Relaxed point defects in HfSe2 (P-3m1)

Each is one defect in a periodic cell, named by the atoms that it adds and removes. Nearby atoms may have rearranged, and its site needn't be the most stable one. Unless it was free, the lattice is the bulk crystal's, which may come from another functional.

Li in place of one Hf atom (Hf17LiSe36, charge -1), loosely relaxed in r2SCAN+rVV10:
54
Lattice="11.2552 0 0 5.6276 9.7473 0 0 0 12.4142" pbc="T T T"
Hf 5.609 3.252 0.008
Hf 11.279 6.531 0.001
Hf 7.43 6.641 0.006
Li 5.878 9.328 0.002
Hf 15.033 6.589 0.069
Hf 13.132 9.723 0.25
Se 10.987 1.877 0.993
Se 3.63 2.194 1.487
Se 13.088 5.287 1.482
Se 7.449 2.286 1.62
Se 5.637 5.416 1.575
Se 9.42 5.481 1.607
Se 7.663 8.606 1.603
Se 11.23 8.675 1.614
Se 14.972 8.567 1.671
Se 1.869 1.09 4.649
Se 9.386 1.088 4.645
Se 11.257 4.322 4.648
Se 5.626 7.587 4.649
Se 5.625 1.085 4.651
Se 3.748 4.333 4.662
Se 7.508 4.336 4.661
Se 9.382 7.582 4.668
Se 13.127 7.577 4.658
Hf 3.743 0.003 6.211
Hf 7.501 0 6.197
Hf 11.252 0 6.208
Hf 1.878 3.249 6.221
Hf 5.632 3.248 6.207
Hf 9.382 3.249 6.211
Hf 3.757 6.506 6.207
Hf 7.497 6.507 6.207
Hf 11.253 6.494 6.209
Se 3.755 2.165 7.762
Se 7.508 2.16 7.77
Se 11.249 2.159 7.773
Se 5.625 5.411 7.75
Se 9.371 5.414 7.758
Se 13.134 5.419 7.764
Se 7.501 8.666 7.763
Se 11.256 8.665 7.755
Se 15.004 8.675 7.771
Se 2.001 1.069 10.75
Se 7.431 4.336 10.811
Se 3.762 4.37 10.814
Se 11.189 4.456 10.794
Se 5.612 7.413 10.815
Se 9.384 7.573 10.842
Se 5.772 1.063 10.935
Se 13.17 7.705 10.923
Se 9.752 1.177 11.392
Hf 1.909 3.243 12.169
Hf 3.683 0.016 12.347
Hf 9.226 3.542 12.404

Li in place of one Hf atom (Hf17LiSe36, charge +1), relaxed in r2SCAN+rVV10:
54
Lattice="11.2552 0 0 5.6276 9.7473 0 0 0 12.4142" pbc="T T T"
Hf 5.619 3.244 0.034
Hf 11.219 6.451 0.048
Hf 15.006 6.548 0.016
Hf 13.2 9.696 0.024
Se 9.303 5.364 1.477
Se 11.716 1.567 1.558
Se 3.888 2.203 1.608
Se 7.604 2.164 1.559
Se 13.117 5.324 1.555
Se 5.677 5.488 1.561
Se 14.945 8.616 1.553
Se 11.201 8.655 1.55
Se 7.331 9.19 1.596
Se 1.874 1.112 4.723
Se 5.624 1.096 4.672
Se 9.382 1.099 4.681
Se 3.738 4.349 4.676
Se 7.513 4.35 4.678
Se 11.261 4.342 4.663
Se 5.628 7.614 4.678
Se 9.37 7.606 4.672
Se 13.127 7.597 4.672
Hf 3.763 0.011 6.243
Hf 7.506 0.012 6.225
Hf 5.615 3.264 6.21
Hf 9.379 3.262 6.231
Hf 7.496 6.515 6.231
Hf 11.248 6.513 6.216
Hf 15.009 6.515 6.221
Hf 11.253 0.018 6.255
Hf 13.115 3.273 6.258
Se 3.756 2.188 7.787
Se 7.501 2.187 7.769
Se 11.251 2.186 7.806
Se 5.618 5.424 7.772
Se 9.376 5.435 7.783
Se 13.124 5.442 7.788
Se 7.502 8.679 7.791
Se 11.254 8.673 7.79
Se 14.992 8.674 7.784
Se 5.592 7.409 10.742
Se 9.227 1.119 10.755
Se 2.053 1.154 10.779
Se 7.502 4.35 10.803
Se 5.657 1.13 10.859
Se 3.808 4.319 10.877
Se 11.299 4.253 10.917
Se 13.098 7.545 10.869
Se 9.38 7.607 10.894
Li 16.68 9.548 12.061
Hf 9.271 3.185 12.254
Hf 7.398 6.501 12.275
Hf 3.793 0.056 12.372
Hf 1.96 3.19 12.388

Li in place of one Hf atom (Hf17LiSe36, charge -2, atomic moments summing to 0.7 μB), loosely relaxed in r2SCAN+rVV10:
54
Lattice="11.2552 0 0 5.6276 9.7473 0 0 0 12.4142" pbc="T T T"
Li 0.006 0.007 0.008
Hf 1.842 3.182 0.002
Hf 9.45 3.171 0.006
Hf 11.24 6.484 0.046
Hf 13.208 9.729 0.001
Se 7.511 2.16 1.55
Se 9.369 5.414 1.541
Se 13.13 5.403 1.546
Se 11.241 8.659 1.545
Se 3.772 2.183 1.558
Se 11.276 2.219 1.572
Se 5.621 5.412 1.552
Se 7.563 8.647 1.56
Se 14.94 8.623 1.582
Se 5.629 7.59 4.646
Se 1.881 1.082 4.655
Se 5.63 1.087 4.654
Se 9.379 1.081 4.654
Se 3.746 4.331 4.659
Se 7.514 4.331 4.661
Se 11.258 4.338 4.65
Se 9.377 7.579 4.657
Se 13.136 7.579 4.658
Hf 0.002 0.002 6.207
Hf 3.755 -0.001 6.207
Hf 7.503 -0.001 6.207
Hf 9.39 3.245 6.209
Hf 13.122 3.246 6.209
Hf 5.627 3.251 6.211
Hf 3.763 6.499 6.205
Hf 7.497 6.501 6.205
Hf 11.258 6.498 6.202
Se 3.75 2.167 7.755
Se 7.507 2.168 7.755
Se 11.257 2.159 7.77
Se 5.629 5.411 7.765
Se 9.373 5.415 7.753
Se 13.137 5.415 7.754
Se 7.505 8.666 7.759
Se 11.255 8.661 7.762
Se 15.006 8.665 7.757
Se 1.952 1.127 10.837
Se 11.276 4.343 10.842
Se 5.649 1.08 10.868
Se 9.326 1.106 10.861
Se 3.757 4.346 10.874
Se 7.522 4.332 10.887
Se 5.618 7.523 10.85
Se 9.394 7.591 10.851
Se 13.104 7.561 10.853
Hf 3.683 0.012 12.412
Hf 5.647 3.255 12.367
Hf 7.463 6.587 12.407
Hf 15.04 6.571 12.41

Li in place of one Hf atom (Hf17LiSe36, atomic moments summing to 0.7 μB), loosely relaxed in r2SCAN+rVV10:
54
Lattice="11.2552 0 0 5.6276 9.7473 0 0 0 12.4142" pbc="T T T"
Hf 5.623 3.252 0.019
Hf 7.446 6.62 0.005
Li 5.888 9.315 0.003
Hf 15.033 6.565 0.064
Hf 13.128 9.719 0.23
Se 11.009 1.866 1.003
Se 3.655 2.189 1.5
Se 13.089 5.295 1.5
Se 7.474 2.265 1.614
Se 5.639 5.416 1.581
Se 9.431 5.474 1.598
Se 7.668 8.607 1.596
Se 11.239 8.665 1.616
Se 14.972 8.57 1.667
Se 9.383 1.083 4.648
Se 11.253 4.318 4.644
Se 1.866 1.083 4.651
Se 5.623 1.079 4.655
Se 3.747 4.331 4.665
Se 7.502 4.334 4.66
Se 5.624 7.58 4.652
Se 9.373 7.58 4.661
Se 13.128 7.574 4.654
Hf 3.74 0.001 6.214
Hf 1.874 3.246 6.215
Hf 5.633 3.246 6.202
Hf 9.379 3.247 6.206
Hf 7.496 6.503 6.211
Hf 11.248 6.491 6.202
Hf 15.009 6.506 6.212
Hf 13.128 9.746 6.201
Hf 16.875 9.743 6.211
Se 3.749 2.163 7.763
Se 7.505 2.159 7.766
Se 11.246 2.159 7.767
Se 5.621 5.409 7.753
Se 9.372 5.414 7.757
Se 13.127 5.42 7.759
Se 7.497 8.662 7.765
Se 11.254 8.659 7.752
Se 15.001 8.671 7.776
Se 2.012 1.079 10.76
Se 7.435 4.33 10.799
Se 3.778 4.356 10.815
Se 11.202 4.428 10.8
Se 5.612 7.406 10.824
Se 9.39 7.569 10.846
Se 5.777 1.072 10.923
Se 13.18 7.688 10.911
Se 9.769 1.151 11.39
Hf 1.921 3.251 12.196
Hf 3.713 0.009 12.364
Hf 9.23 3.531 12.398
Hf 11.292 6.53 12.407

Li in place of one Hf atom (Hf35LiSe72, charge -3), relaxed in r2SCAN+rVV10:
108
Lattice="11.2552 -6.4982 -6.2071 0 12.9964 -6.2071 11.2552 6.4982 6.2071" pbc="T T T"
Li 11.261 6.504 -12.406
Se 11.26 -2.146 -7.769
Se 9.383 1.085 -7.761
Se 13.134 1.084 -7.762
Se 7.505 4.33 -7.764
Se 11.259 4.328 -7.764
Se 15.012 4.331 -7.764
Se 5.635 7.584 -7.76
Se 9.378 7.585 -7.762
Se 13.139 7.584 -7.761
Se 16.884 7.584 -7.761
Se 3.771 10.822 -7.767
Se 7.506 10.826 -7.757
Se 11.259 10.834 -7.763
Se 15.01 10.827 -7.757
Se 18.749 10.821 -7.763
Hf 9.443 -3.353 -6.211
Hf 7.528 -0.039 -6.208
Hf 11.259 -0.028 -6.189
Hf 5.632 3.249 -6.207
Hf 9.378 3.239 -6.211
Hf 13.139 3.238 -6.211
Hf 3.734 6.537 -6.207
Hf 7.496 6.497 -6.21
Hf 11.258 6.497 -6.222
Hf 15.022 6.498 -6.21
Hf 5.604 9.761 -6.186
Hf 9.379 9.757 -6.208
Hf 13.138 9.756 -6.208
Hf 16.913 9.761 -6.186
Hf 1.82 9.854 -6.204
Se 9.379 -1.069 -4.659
Se 13.137 -1.07 -4.658
Se 7.507 2.167 -4.661
Se 11.258 2.179 -4.653
Se 15.012 2.166 -4.661
Se 5.632 5.412 -4.66
Se 9.387 5.415 -4.661
Se 13.131 5.415 -4.662
Se 16.886 5.412 -4.66
Se 3.764 8.651 -4.653
Se 7.519 8.657 -4.655
Se 11.259 8.657 -4.659
Se 14.998 8.657 -4.654
Se 18.752 8.653 -4.652
Se 5.646 11.91 -4.655
Se 9.386 11.915 -4.659
Se 13.134 11.914 -4.659
Se 16.87 11.908 -4.653
Se 11.259 -4.253 -4.635
Se 1.947 11.879 -4.628
Se 20.568 11.877 -4.632
Se 1.946 1.118 -1.579
Se 5.646 1.087 -1.552
Se 16.869 1.088 -1.555
Se 20.57 1.118 -1.577
Se 3.764 4.346 -1.556
Se 7.518 4.339 -1.553
Se 14.998 4.34 -1.551
Se 18.752 4.345 -1.554
Se 11.259 10.819 -1.553
Se 9.378 14.065 -1.552
Se 11.258 17.251 -1.572
Se 9.386 1.082 -1.547
Se 13.133 1.082 -1.548
Se 11.259 4.341 -1.549
Se 5.632 7.584 -1.546
Se 9.388 7.581 -1.546
Se 13.13 7.581 -1.547
Se 16.885 7.585 -1.547
Se 7.507 10.832 -1.545
Se 15.011 10.829 -1.546
Se 13.137 14.066 -1.547
Hf 3.636 0.001 0
Hf 7.464 -0.001 0
Hf 11.26 -0.001 0
Hf 15.054 0 0
Hf 18.877 0.002 0
Hf 1.822 3.143 -0.004
Hf 5.603 3.236 -0.021
Hf 9.379 3.242 0.001
Hf 13.138 3.241 0.001
Hf 16.913 3.235 -0.021
Hf 3.733 6.459 -0.001
Hf 7.497 6.499 0.003
Hf 11.26 6.5 0.015
Hf 15.021 6.5 0.003
Hf 5.631 9.748 0
Hf 9.379 9.758 0.004
Hf 13.139 9.757 0.004
Hf 7.529 13.037 0.002
Hf 11.256 13.026 -0.018
Hf 9.444 16.347 0.004
Se 7.506 2.171 1.548
Se 15.01 2.171 1.55
Se 3.771 2.175 1.561
Se 11.258 2.162 1.555
Se 18.748 2.177 1.56
Se 5.634 5.414 1.552
Se 9.38 5.413 1.555
Se 13.139 5.412 1.555
Se 16.883 5.413 1.552
Se 7.505 8.666 1.556
Se 11.259 8.668 1.558
Se 15.014 8.666 1.557
Se 9.382 11.912 1.554
Se 13.133 11.913 1.552
Se 11.262 15.143 1.564

Li in place of one Hf atom (Hf17LiSe36, atomic moments summing to 0.7 μB), relaxed in HSE06:
54
Lattice="11.2552 0 0 5.6276 9.7473 0 0 0 12.4142" pbc="T T T"
Hf 5.614 3.244 0.017
Hf 7.45 6.614 0.001
Li 5.883 9.307 0.001
Hf 15.025 6.556 0.064
Hf 13.116 9.718 0.233
Se 11.005 1.862 0.977
Se 3.656 2.189 1.5
Se 13.087 5.297 1.504
Se 7.478 2.268 1.602
Se 5.642 5.41 1.567
Se 9.434 5.488 1.598
Se 7.669 8.606 1.576
Se 14.961 8.568 1.648
Se 11.228 8.655 1.616
Se 1.871 1.082 4.661
Se 5.623 1.078 4.661
Se 9.382 1.08 4.657
Se 3.747 4.33 4.672
Se 7.498 4.33 4.667
Se 11.253 4.322 4.658
Se 5.622 7.579 4.661
Se 9.372 7.583 4.661
Se 13.133 7.578 4.658
Hf 3.744 0 6.213
Hf 1.874 3.245 6.214
Hf 5.627 3.244 6.205
Hf 9.376 3.246 6.207
Hf 7.497 6.501 6.211
Hf 11.25 6.496 6.2
Hf 15.006 6.501 6.212
Hf 13.127 9.746 6.201
Hf 16.878 9.743 6.21
Se 9.378 5.414 7.749
Se 11.254 8.659 7.745
Se 3.743 2.161 7.761
Se 7.501 2.159 7.757
Se 11.248 2.16 7.758
Se 5.621 5.409 7.751
Se 13.123 5.417 7.752
Se 7.499 8.663 7.758
Se 15.002 8.668 7.76
Se 2.015 1.092 10.778
Se 7.42 4.328 10.802
Se 3.794 4.361 10.807
Se 11.207 4.423 10.813
Se 5.61 7.397 10.84
Se 5.774 1.074 10.923
Se 9.398 7.571 10.859
Se 13.179 7.688 10.92
Se 9.779 1.159 11.405
Hf 1.936 3.268 12.198
Hf 3.724 0.012 12.37
Hf 9.222 3.548 12.397
Hf 11.299 6.53 12.409

Li in place of one Hf atom (Hf17LiSe36, charge -1), relaxed in HSE06:
54
Lattice="11.2552 0 0 5.6276 9.7473 0 0 0 12.4142" pbc="T T T"
Hf 5.603 3.245 0.004
Hf 11.292 6.531 0.007
Hf 7.433 6.635 0.005
Li 5.88 9.322 0.002
Hf 15.031 6.581 0.066
Hf 13.118 9.719 0.256
Se 10.982 1.879 0.976
Se 3.631 2.194 1.481
Se 13.092 5.285 1.478
Se 7.451 2.284 1.61
Se 5.636 5.41 1.561
Se 9.427 5.494 1.604
Se 7.664 8.604 1.588
Se 11.214 8.667 1.612
Se 14.963 8.566 1.653
Se 1.873 1.089 4.662
Se 5.627 1.086 4.66
Se 9.384 1.087 4.659
Se 3.748 4.334 4.672
Se 7.504 4.333 4.668
Se 11.256 4.326 4.662
Se 5.624 7.584 4.661
Se 9.382 7.583 4.669
Se 13.13 7.58 4.665
Hf 3.747 0.002 6.21
Hf 7.501 -0.001 6.197
Hf 1.878 3.25 6.22
Hf 5.628 3.249 6.208
Hf 9.38 3.251 6.211
Hf 3.754 6.504 6.208
Hf 7.5 6.505 6.207
Hf 11.254 6.498 6.209
Hf 5.626 9.746 6.208
Se 5.625 5.414 7.747
Se 11.257 8.667 7.746
Se 3.752 2.164 7.755
Se 7.505 2.161 7.756
Se 11.25 2.16 7.76
Se 9.376 5.415 7.751
Se 13.132 5.418 7.756
Se 7.503 8.667 7.753
Se 15.004 8.672 7.756
Se 2.001 1.078 10.762
Se 7.413 4.339 10.807
Se 3.781 4.374 10.809
Se 11.189 4.45 10.81
Se 5.612 7.41 10.83
Se 5.77 1.063 10.941
Se 9.394 7.568 10.86
Se 13.172 7.707 10.933
Se 9.755 1.182 11.416
Hf 1.924 3.251 12.163
Hf 3.684 0.019 12.348
Hf 9.213 3.558 12.405

Li in place of one Hf atom (Hf17LiSe36, charge -2, atomic moments summing to 0.7 μB), relaxed in HSE06:
54
Lattice="11.2552 0 0 5.6276 9.7473 0 0 0 12.4142" pbc="T T T"
Li 0.006 0.005 0.006
Hf 1.851 3.186 0.002
Hf 9.439 3.157 0.009
Hf 11.242 6.489 0.047
Hf 13.207 9.737 0.004
Se 3.779 2.179 1.545
Se 5.625 5.408 1.548
Se 9.365 5.409 1.514
Se 13.131 5.402 1.537
Se 7.564 8.648 1.549
Se 11.243 8.667 1.535
Se 7.498 2.161 1.552
Se 11.278 2.223 1.554
Se 14.93 8.614 1.566
Se 1.878 1.084 4.661
Se 5.63 1.084 4.662
Se 9.382 1.083 4.66
Se 3.753 4.333 4.661
Se 7.507 4.333 4.661
Se 11.257 4.331 4.661
Se 5.629 7.583 4.66
Se 9.38 7.582 4.659
Se 13.134 7.583 4.661
Hf 0.002 0 6.207
Hf 3.751 -0.001 6.207
Hf 7.507 0 6.207
Hf 1.875 3.248 6.208
Hf 5.628 3.249 6.211
Hf 9.381 3.247 6.208
Hf 3.755 6.499 6.205
Hf 7.505 6.5 6.206
Hf 11.258 6.498 6.203
Se 3.752 2.164 7.752
Se 7.506 2.165 7.754
Se 11.257 2.164 7.755
Se 5.629 5.417 7.752
Se 9.379 5.414 7.752
Se 13.132 5.414 7.753
Se 7.503 8.664 7.754
Se 11.256 8.664 7.752
Se 15.009 8.663 7.753
Se 1.961 1.133 10.849
Se 5.648 1.08 10.881
Se 9.327 1.1 10.867
Se 3.76 4.346 10.877
Se 7.526 4.34 10.9
Se 11.267 4.341 10.865
Se 5.613 7.524 10.86
Se 9.394 7.585 10.859
Se 13.111 7.567 10.868
Hf 3.684 0.008 12.41
Hf 5.65 3.26 12.367
Hf 7.455 6.593 12.405
Hf 15.042 6.562 12.411

Li in place of one Hf atom (Hf17LiSe36, charge -3), relaxed in HSE06:
54
Lattice="11.2552 0 0 5.6276 9.7473 0 0 0 12.4142" pbc="T T T"
Li 0.006 0.01 0.013
Hf 7.613 0.001 0.001
Hf 3.814 6.59 0.003
Hf 7.453 6.591 0
Hf 9.282 9.743 -0.001
Hf 11.264 6.502 0.077
Se 3.777 2.177 1.533
Se 7.489 2.173 1.547
Se 5.63 5.4 1.548
Se 9.365 5.402 1.511
Se 13.154 5.401 1.518
Se 11.26 8.689 1.523
Se 11.259 2.234 1.562
Se 7.561 8.635 1.562
Se 14.961 8.637 1.563
Se 1.872 1.083 4.659
Se 5.63 1.083 4.671
Se 9.385 1.083 4.657
Se 3.754 4.334 4.668
Se 7.505 4.334 4.668
Se 11.257 4.328 4.665
Se 5.629 7.585 4.657
Se 9.38 7.585 4.656
Se 13.134 7.585 4.657
Hf 0 -0.001 6.207
Hf 3.744 0 6.207
Hf 7.514 0 6.207
Hf 1.877 3.244 6.21
Hf 5.627 3.249 6.221
Hf 9.379 3.243 6.21
Hf 3.756 6.503 6.203
Hf 7.504 6.504 6.204
Hf 11.258 6.501 6.193
Se 9.38 5.414 7.744
Se 13.131 5.415 7.744
Se 11.257 8.666 7.743
Se 3.753 2.162 7.757
Se 7.503 2.162 7.758
Se 11.257 2.162 7.754
Se 5.628 5.42 7.751
Se 7.5 8.665 7.755
Se 15.011 8.663 7.756
Se 9.331 1.108 10.849
Se 5.629 7.517 10.849
Se 1.93 1.108 10.854
Se 5.634 1.063 10.895
Se 3.739 4.347 10.896
Se 7.53 4.346 10.892
Se 11.253 4.348 10.873
Se 9.397 7.568 10.87
Se 13.12 7.572 10.875
Hf 5.639 3.251 12.337
Hf 1.828 3.158 12.41
Hf 9.433 3.15 12.412

Li in place of one Hf atom (Hf17LiSe36, charge +1), relaxed in HSE06:
54
Lattice="11.2552 0 0 5.6276 9.7473 0 0 0 12.4142" pbc="T T T"
Hf 4.005 0 0.08
Hf 5.659 3.27 0.1
Hf 2.148 3.359 0.057
Hf 11.264 6.469 0.073
Hf 15.03 6.577 0.054
Se 0.755 0.892 0.761
Se 9.308 5.421 1.504
Se 14.97 8.671 1.508
Se 7.622 2.201 1.568
Se 13.15 5.383 1.631
Se 5.673 5.486 1.599
Se 11.343 8.643 1.621
Se 3.893 2.202 1.664
Se 7.651 8.851 1.721
Se 1.842 1.127 4.678
Se 5.606 1.116 4.673
Se 9.362 1.12 4.674
Se 3.725 4.365 4.683
Se 7.483 4.367 4.684
Se 11.23 4.361 4.672
Se 5.606 7.616 4.689
Se 9.347 7.617 4.668
Se 13.115 7.613 4.675
Hf 3.73 0.035 6.217
Hf 7.484 0.032 6.219
Hf 11.225 0.034 6.237
Hf 5.604 3.281 6.214
Hf 9.355 3.282 6.229
Hf 13.102 3.289 6.231
Hf 7.477 6.529 6.233
Hf 11.236 6.532 6.21
Hf 14.983 6.535 6.225
Se 3.724 2.193 7.778
Se 7.477 2.196 7.76
Se 11.229 2.201 7.78
Se 5.601 5.439 7.762
Se 9.363 5.453 7.77
Se 13.098 5.453 7.773
Se 7.484 8.702 7.773
Se 11.23 8.696 7.758
Se 14.977 8.696 7.774
Se 9.204 1.25 10.78
Se 7.408 4.429 10.795
Se 5.615 7.322 10.755
Se 5.625 1.165 10.885
Se 3.818 4.299 10.879
Se 9.425 7.641 10.946
Se 13.125 7.555 10.895
Se 1.861 1.065 11.08
Se 11.342 4.202 11.06
Li 16.216 9.343 11.793
Hf 9.137 3.371 12.225
Hf 7.586 0.019 12.384
Hf 7.408 6.596 12.387
